Relaxed structures from a DFT study of one Ir atom on free-standing pristine monolayer 1H-MoSe2

They can include metastable forms and reference structures, such as a clean host or a free molecule. Learned potentials proposed many of the starting structures, and made any amorphous part.

A slab (IrMo27Se54, net moment 3 μB), relaxed in r2SCAN+rVV10:
82
Lattice="14.8664 8.5831 0 -14.8664 8.5831 0 0 0 17" pbc="T T F"
Se -8.259 6.678 6.25
Se 1.637 0.951 6.299
Se -3.303 3.796 6.283
Se -0.006 3.79 6.288
Se 3.301 3.806 6.268
Se 6.617 3.822 6.265
Se -11.57 6.68 6.274
Se -4.952 6.678 6.253
Se -1.653 6.662 6.267
Se 1.645 6.67 6.255
Se 4.954 6.671 6.252
Se 8.273 6.683 6.282
Se -9.917 9.543 6.265
Se -6.606 9.544 6.255
Se -3.297 9.543 6.269
Se -0.01 9.539 6.266
Se 3.301 9.535 6.25
Se 6.608 9.539 6.259
Se 9.908 9.538 6.287
Se -4.939 12.414 6.287
Se -1.657 12.413 6.302
Se 1.644 12.402 6.275
Se 4.948 12.401 6.255
Se 8.257 12.395 6.26
Se 11.596 6.703 6.374
Se 13.208 9.491 6.376
Se -0.025 15.273 6.356
Mo -8.262 4.771 7.911
Mo -4.964 4.778 7.918
Mo -1.655 4.764 7.938
Mo 1.654 4.773 7.923
Mo 4.956 4.769 7.918
Mo 8.26 4.772 7.937
Mo -9.899 7.63 7.917
Mo -6.606 7.632 7.908
Mo -3.304 7.628 7.918
Mo -0.002 7.626 7.919
Mo 3.301 7.626 7.908
Mo 6.593 7.631 7.917
Mo -11.562 10.489 7.94
Mo -8.257 10.493 7.918
Mo -4.959 10.485 7.923
Mo -1.651 10.49 7.941
Mo 1.656 10.479 7.918
Mo 4.951 10.491 7.911
Mo 8.249 10.496 7.933
Mo 3.309 13.348 7.928
Mo 0.019 1.905 7.978
Mo -13.186 7.637 7.965
Mo 9.886 7.668 7.966
Mo 11.517 10.491 7.968
Mo -3.296 13.337 7.978
Mo 0.009 13.325 7.967
Mo -1.634 16.198 8.037
Se -6.619 3.829 9.577
Se -3.331 3.848 9.595
Se 0.016 3.845 9.6
Se 3.309 3.823 9.582
Se 6.601 3.813 9.581
Se -11.516 6.669 9.593
Se -8.249 6.676 9.57
Se -4.962 6.684 9.573
Se -1.654 6.681 9.582
Se 1.655 6.682 9.575
Se 4.944 6.676 9.573
Se 8.215 6.682 9.595
Se -13.193 9.539 9.626
Se -9.898 9.535 9.581
Se -6.612 9.53 9.574
Se -3.309 9.528 9.583
Se 0.007 9.526 9.582
Se 3.308 9.527 9.57
Se 6.588 9.539 9.577
Se 9.872 9.558 9.628
Se -4.976 12.367 9.6
Se -1.644 12.379 9.626
Se 1.682 12.361 9.594
Se 4.963 12.393 9.574
Se 0.181 15.157 9.723
Se -1.68 1.153 9.765
Se 11.373 6.601 9.762
Ir -1.641 16.203 10.75

A slab (IrMo27Se54, net moment 1 μB), relaxed in r2SCAN+rVV10:
82
Lattice="14.8664 8.5831 0 -14.8664 8.5831 0 0 0 17" pbc="T T F"
Se -1.659 0.957 5.969
Se 1.657 0.957 5.969
Se -6.611 3.816 5.977
Se -3.31 3.817 5.973
Se -0.001 3.822 5.969
Se 3.308 3.817 5.973
Se 6.609 3.816 5.977
Se -11.557 6.672 5.97
Se -8.261 6.677 5.978
Se -4.958 6.677 5.977
Se -1.654 6.674 5.979
Se 1.652 6.674 5.978
Se 4.956 6.677 5.977
Se 8.259 6.678 5.978
Se 11.555 6.672 5.97
Se -9.907 9.54 5.973
Se -6.606 9.538 5.977
Se -3.305 9.535 5.977
Se -0.001 9.534 5.977
Se 3.303 9.534 5.977
Se 6.604 9.537 5.977
Se 9.905 9.54 5.973
Se -4.954 12.398 5.978
Se -1.652 12.392 5.974
Se 1.65 12.392 5.974
Se 4.952 12.398 5.978
Se -0.001 15.252 5.969
Mo -3.316 1.913 7.625
Mo -0.001 1.911 7.62
Mo 3.313 1.913 7.625
Mo -8.262 4.769 7.635
Mo -4.96 4.771 7.635
Mo -1.653 4.764 7.635
Mo 1.651 4.764 7.635
Mo 4.957 4.771 7.635
Mo 8.26 4.769 7.635
Mo -13.213 7.627 7.62
Mo -9.915 7.632 7.635
Mo -6.609 7.631 7.636
Mo -3.306 7.628 7.636
Mo -0.001 7.627 7.635
Mo 3.304 7.628 7.636
Mo 6.606 7.631 7.636
Mo 9.913 7.632 7.635
Mo 13.21 7.628 7.62
Mo -8.256 10.491 7.635
Mo -4.955 10.49 7.636
Mo -1.654 10.486 7.635
Mo 1.652 10.486 7.635
Mo 4.953 10.49 7.636
Mo 8.254 10.491 7.635
Mo -0.001 13.339 7.626
Mo -3.301 13.353 7.635
Mo 3.299 13.353 7.635
Se -1.61 0.929 9.311
Se 1.609 0.929 9.31
Se -6.611 3.816 9.293
Se -3.308 3.815 9.292
Se -0.001 3.811 9.294
Se 3.306 3.815 9.292
Se 6.609 3.816 9.293
Se -11.567 6.678 9.294
Se -8.263 6.678 9.293
Se -4.958 6.677 9.294
Se -1.654 6.672 9.292
Se 1.651 6.672 9.292
Se 4.956 6.676 9.294
Se 8.261 6.678 9.292
Se 11.565 6.678 9.294
Se -9.91 9.539 9.292
Se -6.607 9.538 9.294
Se -3.305 9.535 9.294
Se -0.001 9.534 9.293
Se 3.303 9.535 9.294
Se 6.604 9.537 9.294
Se 9.907 9.539 9.292
Se -4.953 12.399 9.292
Se -1.652 12.395 9.292
Se 1.65 12.394 9.292
Se 4.951 12.399 9.293
Se -0.001 15.309 9.311
Ir 0.001 0.002 11.031

A slab (IrMo27Se54, net moment 3 μB), relaxed in r2SCAN+rVV10:
82
Lattice="14.8664 8.5831 0 -14.8664 8.5831 0 0 0 17" pbc="T T F"
Se -6.586 9.527 6.249
Se 4.973 12.384 6.25
Se -6.587 3.806 6.259
Se -3.287 3.805 6.287
Se 3.31 3.801 6.299
Se -1.631 6.645 6.283
Se 1.665 6.639 6.288
Se -11.551 6.669 6.275
Se -8.246 6.668 6.255
Se -4.937 6.662 6.26
Se 4.973 6.655 6.268
Se 8.289 6.671 6.265
Se -9.898 9.529 6.274
Se -3.279 9.527 6.253
Se 0.019 9.511 6.267
Se 3.317 9.52 6.255
Se 6.626 9.521 6.252
Se 9.945 9.533 6.281
Se -8.245 12.393 6.264
Se -4.934 12.393 6.255
Se -1.625 12.393 6.269
Se 1.662 12.389 6.267
Se -3.267 15.263 6.287
Se 0.016 15.263 6.302
Se -1.599 0.969 6.373
Se 1.647 0.957 6.356
Se 0.013 3.756 6.377
Mo -4.946 4.762 7.933
Mo 4.977 4.755 7.939
Mo -9.886 7.615 7.927
Mo -6.59 7.621 7.91
Mo -3.292 7.627 7.918
Mo 0.017 7.613 7.938
Mo 3.326 7.622 7.923
Mo 6.628 7.619 7.917
Mo 9.931 7.621 7.937
Mo -8.227 10.48 7.916
Mo -4.934 10.481 7.908
Mo -1.632 10.477 7.919
Mo 1.67 10.475 7.919
Mo 4.973 10.476 7.908
Mo 8.265 10.481 7.917
Mo -6.585 13.342 7.917
Mo -3.287 13.335 7.923
Mo 0.021 13.34 7.941
Mo 3.328 13.329 7.917
Mo 6.623 13.34 7.91
Mo -3.31 1.934 7.966
Mo 0.037 1.879 8.037
Mo -1.678 4.756 7.968
Mo 1.692 4.753 7.978
Mo -11.514 10.487 7.964
Mo -1.625 16.187 7.978
Mo 1.682 16.176 7.967
Se -3.323 3.824 9.628
Se 3.346 3.806 9.626
Se -8.232 6.66 9.574
Se -4.948 6.679 9.577
Se -1.659 6.696 9.596
Se 1.689 6.694 9.6
Se 4.981 6.672 9.582
Se 8.273 6.662 9.581
Se -9.843 9.519 9.592
Se -6.577 9.526 9.57
Se -3.29 9.534 9.573
Se 0.018 9.53 9.582
Se 3.327 9.531 9.575
Se 6.616 9.525 9.572
Se 9.886 9.531 9.594
Se -8.226 12.385 9.58
Se -4.94 12.379 9.574
Se -1.637 12.377 9.583
Se 1.679 12.376 9.582
Se 4.98 12.377 9.57
Se 8.26 12.388 9.576
Se -3.304 15.217 9.6
Se 0.027 15.23 9.626
Se 3.354 15.21 9.594
Se -13.011 9.425 9.723
Se -0.007 3.999 9.766
Se 13.044 9.451 9.76
Ir 0.031 1.882 10.751

A slab (IrMo27Se54, net moment 3 μB), relaxed in r2SCAN+rVV10:
82
Lattice="14.8664 8.5831 0 -14.8664 8.5831 0 0 0 17" pbc="T T F"
Se -0.001 3.995 6.52
Se -4.945 6.673 6.649
Se -1.664 6.717 6.648
Se 1.661 6.717 6.648
Se 4.942 6.672 6.648
Se -6.591 9.532 6.645
Se 6.588 9.532 6.645
Se -6.606 3.815 6.662
Se -3.312 3.769 6.712
Se 3.309 3.768 6.711
Se 6.604 3.814 6.661
Se -8.258 6.67 6.678
Se 8.256 6.67 6.678
Se -9.906 9.518 6.735
Se 9.903 9.519 6.735
Se -3.285 9.568 6.656
Se -0.001 9.584 6.673
Se 3.282 9.568 6.656
Se -4.945 12.411 6.685
Se 4.943 12.411 6.686
Se -1.628 12.458 6.747
Se 1.626 12.458 6.747
Se -11.571 6.684 6.779
Se 11.569 6.684 6.778
Se -13.164 9.503 6.88
Se 13.161 9.503 6.881
Se -0.001 15.37 6.994
Mo -0.001 2.151 8.244
Mo -8.242 4.761 8.331
Mo -4.955 4.779 8.325
Mo -1.652 4.815 8.308
Mo 1.649 4.815 8.308
Mo 4.953 4.779 8.325
Mo 8.24 4.761 8.331
Mo -6.585 7.626 8.312
Mo 6.582 7.625 8.312
Mo -3.307 7.655 8.308
Mo -0.001 7.662 8.307
Mo 3.304 7.655 8.308
Mo -8.21 10.491 8.323
Mo -4.949 10.482 8.315
Mo -1.655 10.506 8.349
Mo 1.652 10.506 8.349
Mo 4.947 10.482 8.315
Mo 8.207 10.491 8.323
Mo -9.859 7.589 8.396
Mo 9.856 7.589 8.396
Mo -3.334 13.334 8.397
Mo 3.332 13.334 8.398
Mo -11.473 10.488 8.456
Mo 11.47 10.488 8.457
Mo -0.001 13.345 8.464
Mo -13.018 7.566 8.634
Mo 13.016 7.566 8.634
Ir -0.001 0.659 9.893
Se -6.602 3.816 9.985
Se 6.599 3.816 9.985
Se -3.31 3.877 10.005
Se -0.001 3.938 9.977
Se 3.307 3.877 10.005
Se -8.177 6.648 10.007
Se 8.175 6.648 10.007
Se -4.94 6.689 9.974
Se -1.657 6.718 9.965
Se 1.655 6.718 9.965
Se 4.937 6.688 9.974
Se -9.74 9.521 10.032
Se -6.569 9.523 9.977
Se -3.309 9.536 9.984
Se -0.001 9.538 9.993
Se 3.307 9.535 9.984
Se 6.567 9.523 9.977
Se 9.738 9.52 10.033
Se -5.007 12.351 10.002
Se 5.005 12.35 10.002
Se -1.682 12.359 10.062
Se 1.68 12.359 10.062
Se -3.501 15.12 10.16
Se 3.498 15.12 10.16
Se -0.001 15.181 10.223
Se -12.6 9.359 10.48
Se 12.597 9.359 10.48

A slab (IrMo27Se54, net moment 3 μB), relaxed in r2SCAN+rVV10:
82
Lattice="14.8664 8.5831 0 -14.8664 8.5831 0 0 0 17" pbc="T T F"
Se -1.648 6.959 6.742
Se -6.534 3.777 6.842
Se -0.015 4.084 6.795
Se -8.177 6.625 6.84
Se 4.935 6.649 6.841
Se 8.211 6.611 6.839
Se -4.908 6.669 6.841
Se 1.659 6.785 6.836
Se -13.057 9.379 6.839
Se 9.794 9.427 6.764
Se 13.074 9.385 6.801
Se -9.858 9.47 6.836
Se -6.6 9.51 6.836
Se 6.601 9.491 6.837
Se -3.32 9.613 6.836
Se 0.034 9.649 6.832
Se 3.333 9.553 6.831
Se 5.042 12.344 6.832
Se -8.298 12.357 6.843
Se -5.001 12.372 6.83
Se -1.654 12.413 6.838
Se 1.71 12.405 6.839
Se 3.47 15.129 6.782
Se -3.382 15.159 6.806
Se -3.175 3.799 6.921
Se 3.26 3.783 6.86
Se 0.048 15.197 6.882
Ir 0.084 0.798 8.501
Mo -1.245 2.769 8.501
Mo 4.924 4.742 8.5
Mo -4.906 4.767 8.5
Mo 1.668 4.9 8.5
Mo -1.579 5.26 8.5
Mo -9.832 7.545 8.5
Mo -6.555 7.607 8.5
Mo 6.588 7.588 8.5
Mo 9.861 7.559 8.5
Mo -3.297 7.725 8.5
Mo 3.317 7.669 8.5
Mo -0.001 7.78 8.5
Mo 11.31 10.292 8.5
Mo -11.478 10.435 8.501
Mo -8.248 10.444 8.5
Mo 8.257 10.434 8.5
Mo -4.981 10.498 8.5
Mo -1.649 10.539 8.5
Mo 1.703 10.527 8.5
Mo 4.987 10.461 8.5
Mo -6.647 13.303 8.501
Mo -3.354 13.309 8.501
Mo 0.028 13.31 8.5
Mo 3.414 13.298 8.5
Mo 6.684 13.3 8.5
Mo -1.794 16.05 8.501
Mo 1.921 16.011 8.5
Se -3.175 3.799 10.079
Se 3.26 3.783 10.141
Se 0.048 15.197 10.119
Se -6.534 3.777 10.157
Se -0.016 4.085 10.206
Se -8.177 6.624 10.16
Se 4.935 6.65 10.159
Se 8.211 6.611 10.162
Se -4.908 6.669 10.159
Se 1.659 6.785 10.165
Se -13.056 9.378 10.163
Se 9.794 9.427 10.236
Se 13.073 9.385 10.2
Se -9.857 9.469 10.165
Se -6.6 9.51 10.165
Se 6.601 9.491 10.163
Se -3.32 9.612 10.164
Se 0.034 9.649 10.168
Se 3.333 9.553 10.169
Se 5.043 12.344 10.167
Se -8.298 12.357 10.158
Se -5.002 12.371 10.171
Se -1.654 12.413 10.162
Se 1.71 12.405 10.161
Se 3.47 15.129 10.219
Se -3.382 15.159 10.196
Se -1.648 6.959 10.258

A slab (IrMo27Se54, net moment 3 μB), relaxed in r2SCAN+rVV10:
82
Lattice="14.8664 8.5831 0 -14.8664 8.5831 0 0 0 17" pbc="T T F"
Se -12.761 9.274 6.358
Se 3.262 3.854 6.831
Se -8.148 6.611 6.843
Se 4.95 6.662 6.845
Se -9.735 9.48 6.763
Se -6.534 9.495 6.845
Se 3.309 9.531 6.842
Se -8.242 12.381 6.816
Se -4.949 12.395 6.842
Se -1.643 12.409 6.845
Se 1.674 12.39 6.816
Se 5.028 12.354 6.845
Se 3.44 15.134 6.762
Se -0.055 15.274 6.83
Se -6.527 3.787 6.942
Se -4.892 6.619 6.942
Se -1.651 6.718 6.918
Se 1.625 6.682 6.911
Se 8.25 6.664 6.866
Se 11.544 6.695 6.911
Se -3.282 9.54 6.878
Se 0.005 9.549 6.866
Se 6.615 9.516 6.878
Se 9.874 9.514 6.918
Se -3.23 3.772 7.148
Se -0.046 3.87 7.067
Se 13.143 9.548 7.067
Ir 0.525 1.603 7.946
Mo -13.095 7.607 8.32
Mo -11.485 10.397 8.32
Mo -9.828 7.581 8.439
Mo 4.963 4.728 8.476
Mo -6.564 7.613 8.54
Mo 3.312 7.641 8.512
Mo 6.588 7.596 8.522
Mo -8.197 10.472 8.474
Mo -4.939 10.501 8.514
Mo -1.633 10.523 8.522
Mo 1.666 10.511 8.5
Mo 4.954 10.471 8.514
Mo -6.619 13.328 8.5
Mo -3.309 13.338 8.512
Mo 3.35 13.305 8.474
Mo 6.643 13.321 8.54
Mo 0.039 13.364 8.476
Mo 1.664 4.82 8.614
Mo 9.848 7.602 8.577
Mo -3.288 7.68 8.587
Mo -0.009 7.697 8.577
Mo 8.223 10.45 8.587
Mo -1.691 16.176 8.613
Mo -4.944 4.761 8.653
Mo -1.614 5.032 8.763
Mo 11.353 10.325 8.763
Mo -1.033 2.503 9.405
Se -13.176 9.514 9.94
Se 3.328 3.711 10.106
Se -11.524 6.668 10.07
Se -9.886 9.506 10.07
Se -8.265 12.361 10.148
Se 1.68 12.42 10.147
Se 0.102 15.288 10.106
Se 4.94 6.621 10.159
Se 8.199 6.608 10.196
Se -8.243 6.666 10.171
Se 1.699 6.771 10.207
Se -6.587 9.54 10.172
Se 3.302 9.548 10.169
Se 6.539 9.49 10.2
Se -3.298 9.618 10.2
Se 0.028 9.622 10.196
Se -4.967 12.393 10.169
Se -1.613 12.438 10.159
Se 4.963 12.378 10.172
Se -3.363 15.169 10.207
Se -3.286 3.804 10.343
Se -4.948 6.709 10.255
Se 8.233 12.374 10.255
Se -1.662 6.918 10.352
Se 9.696 9.423 10.351
Se 0.067 4.283 10.642
Se 12.842 9.244 10.641
